Relaxed structures from a DFT study of a free-standing (111) film of 8 cation layers cut from cubic P-43m HfO2; bare

They can include metastable forms, forms that only their symmetry keeps from distorting, and reference structures, such as a clean host or a free molecule. Many lattices were held, and may come from another functional. Learned potentials proposed many of the starting structures, and made any amorphous part.

A film (32 Hf and 64 O atoms), relaxed in r2SCAN+rVV10:
96
Lattice="7.1603 0 0 3.5802 6.201 0 0 0 36.9" pbc="T T F"
O 6.481 1.062 7.004
O 3.951 4.32 7.104
O 7.402 4.496 7.238
O 2.119 1.211 7.614
Hf 9.413 5.572 7.881
Hf 7.492 2.506 7.973
Hf 5.6 5.307 8.021
Hf 3.694 2.483 8.214
O 5.59 3.206 8.683
O 4.531 0.612 8.811
O 9.228 3.588 8.778
O 3.851 5.831 9.152
O 6.35 5.213 9.923
O 7.475 2.203 9.994
O 3.693 2.457 10.298
Hf 5.661 3.393 10.847
Hf 3.877 0.414 10.94
O 9.071 5.274 10.917
Hf 9.014 3.259 11.032
Hf 7.222 0.261 11.115
O 1.905 1.083 11.637
O 5.601 1.482 11.663
O 4.457 4.663 11.79
O 7.269 3.687 12.082
O 2.643 3.099 12.918
O 3.839 0.094 12.983
O 7.153 0.272 13.295
Hf 1.973 1.241 13.805
O 5.382 3.123 13.847
Hf 3.78 4.466 13.948
Hf 5.364 1.121 14.025
Hf 7.128 4.306 14.075
O 5.542 5.53 14.598
O 7.857 2.471 14.725
O 8.955 5.118 14.683
O 3.568 1.605 15.033
O 5.993 1.002 15.961
O 3.824 4.181 15.986
O 7.015 4.271 16.278
O 1.682 0.974 16.743
Hf 8.995 5.285 16.818
Hf 7.262 2.29 16.94
Hf 3.487 2.16 17.017
Hf 5.311 5.202 17.045
O 9.064 3.352 17.461
O 3.991 0.243 17.665
O 5.278 2.963 17.774
O 3.44 5.744 17.967
O 7.442 2.03 18.973
O 5.692 5.131 19.072
O 3.301 2.111 19.275
O 8.667 4.985 19.536
Hf 7.053 0.036 19.928
Hf 3.586 0.133 19.891
Hf 5.233 3.135 19.906
Hf 8.814 3.082 20.076
O 5.428 1.149 20.23
O 3.691 4.287 20.631
O 1.63 0.848 20.857
O 6.889 3.59 20.976
O 7.51 6.022 21.912
O 4.737 2.703 22.23
O 1.872 3.059 22.184
O 6.771 0.01 22.256
Hf 3.489 4.22 22.82
Hf 1.456 1.006 22.929
Hf 7.102 4.175 22.901
Hf 5.123 0.967 23.1
O 5.359 5.168 23.081
O 6.995 2.184 23.6
O 8.771 4.972 23.911
O 3.172 1.346 23.992
O 3.934 3.813 24.829
O 0.927 0.524 25.11
O 6.688 4.141 25.227
O 5.299 0.949 25.256
Hf 6.943 2.125 25.782
Hf 3.444 2.085 25.878
O 8.828 3.04 25.998
Hf 8.481 5.103 25.959
Hf 5.004 5.051 26.052
O 3.224 0.083 26.6
O 5.135 2.882 26.907
O 10.243 5.369 26.979
O 7.381 1.633 27.748
O 3.057 2.055 28.122
O 7.979 4.639 28.089
O 5.204 5.018 28.216
Hf 3.199 0.096 28.685
Hf 4.862 3.02 28.927
Hf 10.54 6.06 28.882
Hf 8.405 2.89 29.016
O 5.089 0.825 29.288
O 3.182 4.091 29.66
O 1.48 0.793 29.797
O 6.618 3.175 29.896

A film (32 Hf and 64 O atoms), relaxed in r2SCAN+rVV10 with its symmetry held:
96
Lattice="7.1603 0 0 3.5802 6.201 0 0 0 36.1" pbc="T T F"
O 1.67 0.964 7.013
O 5.491 0.964 7.013
O 3.58 4.273 7.013
O 7.16 4.134 7.158
Hf 7.16 2.04 7.813
Hf 5.347 5.181 7.813
Hf 8.973 5.181 7.813
Hf 3.58 2.067 7.869
O 3.58 0.135 8.516
O 1.907 3.033 8.516
O 5.254 3.033 8.516
O 0 0 8.693
O 7.16 2.245 9.905
O 5.524 5.079 9.905
O 8.797 5.079 9.905
O 3.58 2.067 10.124
Hf 0 0 10.717
Hf 5.374 3.103 10.691
Hf 8.946 3.103 10.691
Hf 7.16 6.196 10.691
O 1.665 0.962 11.374
O 5.495 0.962 11.374
O 3.58 4.278 11.374
O 7.16 4.134 11.583
O 3.58 0.207 12.823
O 1.969 2.997 12.823
O 5.191 2.997 12.823
O 0 0 13.1
Hf 1.793 1.035 13.621
Hf 5.367 1.035 13.621
Hf 3.58 4.13 13.621
Hf 7.16 4.134 13.619
O 7.16 2.228 14.294
O 5.51 5.087 14.294
O 8.811 5.087 14.294
O 3.58 2.067 14.524
O 1.605 0.927 15.737
O 5.555 0.927 15.737
O 3.58 4.348 15.737
O 7.16 4.134 16.033
Hf 3.58 2.067 16.545
Hf 7.16 2.067 16.541
Hf 5.37 5.168 16.541
Hf 8.951 5.168 16.541
O 3.58 0.162 17.213
O 1.93 3.02 17.213
O 5.23 3.02 17.213
O 0 0 17.446
O 7.16 2.282 18.657
O 5.557 5.06 18.657
O 8.764 5.06 18.657
O 3.58 2.067 18.957
Hf 0 0 19.466
Hf 5.372 3.101 19.461
Hf 8.949 3.101 19.461
Hf 7.16 6.199 19.461
O 1.65 0.953 20.134
O 5.51 0.953 20.134
O 3.58 4.296 20.134
O 7.16 4.134 20.37
O 3.58 0.216 21.577
O 1.977 2.993 21.577
O 5.183 2.993 21.577
O 0 0 21.878
Hf 1.795 1.036 22.379
Hf 5.366 1.036 22.379
Hf 3.58 4.129 22.379
Hf 7.16 4.134 22.393
O 7.16 2.223 23.048
O 5.505 5.09 23.048
O 8.815 5.09 23.048
O 3.58 2.067 23.296
O 1.62 0.935 24.505
O 5.54 0.935 24.505
O 3.58 4.331 24.505
O 7.16 4.134 24.785
Hf 3.58 2.067 25.341
Hf 7.16 2.053 25.296
Hf 5.358 5.174 25.296
Hf 8.962 5.174 25.296
O 3.58 0.143 25.993
O 1.914 3.029 25.993
O 5.246 3.029 25.993
O 0 0 26.206
O 7.16 2.245 27.381
O 5.525 5.078 27.381
O 8.796 5.078 27.381
O 3.58 2.067 27.635
Hf 0 0 28.249
Hf 5.397 3.116 28.158
Hf 8.924 3.116 28.158
Hf 7.16 6.17 28.158
O 1.695 0.978 28.913
O 5.466 0.978 28.913
O 3.58 4.244 28.913
O 7.16 4.134 29.087

A film (32 Hf and 64 O atoms), relaxed in r2SCAN+rVV10:
96
Lattice="7.1603 0 0 3.5802 6.201 0 0 0 36.2" pbc="T T F"
O 1.468 1.191 6.989
O 3.257 4.291 6.991
O 5.281 1.086 7.178
O 7.072 4.188 7.179
Hf 7.009 2.152 7.826
Hf 8.798 5.253 7.825
Hf 3.391 2.203 7.902
Hf 5.183 5.303 7.902
O 3.242 0.207 8.507
O 5.034 3.305 8.504
O 7.105 0.019 8.709
O 8.894 3.116 8.709
O 6.855 2.233 9.893
O 8.646 5.333 9.89
O 3.573 2.081 10.119
O 5.363 5.179 10.118
Hf 3.442 0.089 10.734
Hf 5.232 3.19 10.734
Hf 7.011 0.09 10.762
Hf 8.802 3.191 10.763
O 1.497 1.206 11.358
O 3.286 4.309 11.361
O 5.377 1.022 11.609
O 7.168 4.127 11.609
O 3.304 0.158 12.819
O 5.095 3.256 12.816
O 1.845 3.07 13.088
O 3.635 6.174 13.09
Hf 1.693 1.093 13.692
Hf 5.277 1.09 13.682
Hf 3.483 4.193 13.692
Hf 7.067 4.19 13.681
O 6.904 2.218 14.289
O 8.696 5.316 14.284
O 3.664 2.022 14.562
O 5.451 5.117 14.561
O 1.571 1.16 15.753
O 3.36 4.262 15.756
O 5.492 0.962 16.031
O 7.284 4.066 16.031
Hf 3.552 2.084 16.622
Hf 7.119 2.092 16.637
Hf 5.341 5.185 16.621
Hf 8.909 5.193 16.636
O 3.385 0.114 17.229
O 5.178 3.213 17.223
O 1.938 3.012 17.505
O 3.733 6.119 17.505
O 7.003 2.159 18.698
O 8.796 5.259 18.694
O 3.769 1.961 18.975
O 5.556 5.058 18.976
Hf 1.825 3.08 19.565
Hf 5.392 3.088 19.58
Hf 3.615 6.181 19.566
Hf 7.183 6.188 19.58
O 1.663 1.108 20.167
O 3.449 4.209 20.174
O 5.581 0.909 20.447
O 7.377 4.016 20.446
O 3.489 0.053 21.642
O 5.284 3.155 21.638
O 2.037 2.956 21.916
O 3.831 6.059 21.913
Hf 1.877 0.984 22.52
Hf 5.461 0.981 22.509
Hf 3.667 4.084 22.52
Hf 7.251 4.082 22.509
O 7.097 2.102 23.115
O 8.892 5.203 23.11
O 3.851 1.919 23.383
O 5.635 5.013 23.385
O 1.777 1.048 24.591
O 3.562 4.146 24.594
O 5.655 0.866 24.843
O 7.449 3.969 24.84
Hf 7.302 1.984 25.437
Hf 9.092 5.085 25.439
Hf 3.712 1.988 25.467
Hf 5.502 5.088 25.467
O 5.373 3.098 26.081
O 7.16 6.198 26.084
O 2.082 2.935 26.31
O 3.876 6.04 26.308
O 7.203 2.048 27.493
O 8.996 5.152 27.491
O 3.913 1.873 27.693
O 5.699 4.973 27.696
Hf 5.557 2.983 28.299
Hf 7.346 6.084 28.298
Hf 1.933 3.021 28.376
Hf 3.722 6.122 28.376
O 1.872 0.989 29.022
O 3.66 4.088 29.023
O 5.677 0.872 29.211
O 7.467 3.973 29.208
